Relaxed surfaces of NaNbF6 (Fm-3m)

Miller indices refer to the conventional cell with roughly a = 8.4 Å. A slab's termination, or an adsorbate's site, needn't be the most stable one. Unless it was free, the lattice is the bulk crystal's, which may come from another functional.

A (100) slab (18 F, 3 Na and 3 Nb atoms), relaxed in r2SCAN:
24
Lattice="5.9059 0 0 0 5.9059 0 0 0 26.9795" pbc="T T F"
F 0 0 7.388
Nb 0 0 9.255
F 1.352 1.352 9.274
F 4.553 1.352 9.274
F 1.352 4.553 9.274
F 4.553 4.553 9.274
Na 2.953 2.953 9.368
F 0 0 11.173
F 2.953 2.953 11.587
Na 0 0 13.49
F 1.608 1.608 13.49
F 4.298 1.608 13.49
Nb 2.953 2.953 13.49
F 1.608 4.298 13.49
F 4.298 4.298 13.49
F 2.953 2.953 15.393
F 0 0 15.806
Na 2.953 2.953 17.612
Nb 0 0 17.724
F 1.352 1.352 17.706
F 4.553 1.352 17.706
F 1.352 4.553 17.706
F 4.553 4.553 17.706
F 0 0 19.591

A (210) slab (36 F, 6 Na and 6 Nb atoms), relaxed in r2SCAN:
48
Lattice="8.3522 0 0 -4.1761 9.338 0 0 0 27.5634" pbc="T T F"
F 0 2.964 7.534
F 0 0.315 8.117
Nb 0 1.909 9.078
F 1.929 1.921 9.1
F 6.423 1.921 9.1
Na 4.176 2.105 9.251
F 4.176 6.853 9.593
F 4.176 4.186 9.912
F 0 3.539 10.125
F 0 0.961 10.751
F 4.176 0.992 11.15
Na 0 5.531 11.102
F -2.263 5.678 11.079
F 2.263 5.678 11.079
Nb 4.176 5.718 11.072
F 0 7.72 11.708
F 4.176 7.205 12.254
F 4.176 4.522 12.574
F -1.9 9.324 12.772
Nb 0 9.309 12.764
F 1.9 9.324 12.772
Na 0 0.063 12.852
F 0 4.822 13.22
F 4.176 1.571 13.79
F 0 2.164 13.774
F 0 8.251 14.343
Na 4.176 3.672 14.711
F 1.9 3.75 14.792
F 6.452 3.75 14.792
Nb 0 3.764 14.799
F 4.176 8.551 14.989
F 4.176 5.868 15.309
F 0 5.353 15.855
F 0 2.744 16.413
F -2.263 7.396 16.484
F 2.263 7.396 16.484
Nb 4.176 7.355 16.492
Na 0 7.542 16.461
F 4.176 2.774 16.812
F 4.176 0.196 17.439
F 4.176 8.887 17.651
F 4.176 6.221 17.97
Na 0 1.63 18.312
F 2.247 1.814 18.464
Nb 4.176 1.826 18.485
F 6.105 1.814 18.464
F 4.176 3.42 19.447
F 4.176 0.771 20.029

A (110) slab (24 F, 4 Na and 4 Nb atoms), relaxed in r2SCAN:
32
Lattice="5.9059 0 0 0 8.3522 0 0 0 26.371" pbc="T T F"
F 1.599 0 7.335
F 4.306 0 7.335
Nb 2.953 0 8.616
F 2.953 1.934 8.651
F 2.953 6.418 8.651
Na 2.953 4.176 8.964
F 1.63 0 10.017
F 4.276 0 10.017
F 1.327 4.176 10.451
F 4.579 4.176 10.451
Na 0 0 11.556
F 0 2.276 11.805
Nb 0 4.176 11.833
F 0 6.076 11.805
F 1.361 4.176 13.15
F 4.545 4.176 13.15
F 1.592 0 13.221
F 4.314 0 13.221
Nb 2.953 0 14.538
F 2.953 1.9 14.566
F 2.953 6.452 14.566
Na 2.953 4.176 14.815
F 1.626 0 15.92
F 4.28 0 15.92
F 1.323 4.176 16.353
F 4.583 4.176 16.353
Na 0 0 17.407
F 0 2.242 17.72
F 0 6.11 17.72
Nb 0 4.176 17.755
F 1.353 4.176 19.036
F 4.552 4.176 19.036
